Relaxed structures from a DFT study of gaseous ScCl2(NCO); name: dichloro(isocyanato)scandium

They can include metastable forms and fragments. An ion may have rearranged or come apart. Learned potentials proposed many of the starting structures.

The neutral form of ScCl2(NCO) (1 C, 2 Cl, 1 N, 1 O and 1 Sc atoms, singlet), relaxed in ωB97X-D3(BJ):
6
pbc="F F F"
Sc 1.133 -0.254 -0.323
Cl 1.834 -2.419 -0.339
Cl 2.534 1.437 -0.924
O -2.942 0.659 0.844
C -1.846 0.415 0.532
N -0.712 0.162 0.21

The cation of ScCl2(NCO) (1 C, 2 Cl, 1 N, 1 O and 1 Sc atoms, charge +1, doublet), relaxed in ωB97X-D3(BJ):
6
pbc="F F F"
Sc 1.155 -0.477 -0.907
Cl 1.949 -2.031 0.448
Cl 2.193 1.443 -1.245
O -2.683 0.695 1.223
C -1.783 0.364 0.586
N -0.831 0.005 -0.104

The anion of ScCl2(NCO) (1 C, 2 Cl, 1 N, 1 O and 1 Sc atoms, charge -1, doublet), relaxed in ωB97X-D3(BJ):
6
pbc="F F F"
Sc 1.205 -0.066 -0.362
Cl 2.225 -2.217 -0.62
Cl 2.399 1.966 -0.787
O -3.08 0.166 0.934
C -1.943 0.106 0.59
N -0.805 0.045 0.245

The neutral form of ScCl(NCO) (1 C, 1 Cl, 1 N, 1 O and 1 Sc atoms, doublet), relaxed in ωB97X-D3(BJ):
5
pbc="F F F"
Sc -0.747 1.215 -0.39
Cl -1.932 3.156 -1.032
O 1.49 -2.429 0.787
C 0.898 -1.465 0.477
N 0.291 -0.478 0.159

The cation of ScCl(NCO) (1 C, 1 Cl, 1 N, 1 O and 1 Sc atoms, charge +1, singlet), relaxed in ωB97X-D3(BJ):
5
pbc="F F F"
Sc -0.917 -1.435 0.19
Cl 0.303 -2.754 -1.074
O 0.765 2.425 0.225
C 0.221 1.418 0.29
N -0.372 0.346 0.37

The anion of ScCl(NCO) (1 C, 1 Cl, 1 N, 1 O and 1 Sc atoms, charge -1, singlet), relaxed in ωB97X-D3(BJ):
5
pbc="F F F"
Sc -0.951 1.037 -0.497
Cl -2.546 2.638 -1.223
O 1.937 -2.045 0.959
C 1.166 -1.225 0.573
N 0.393 -0.405 0.188
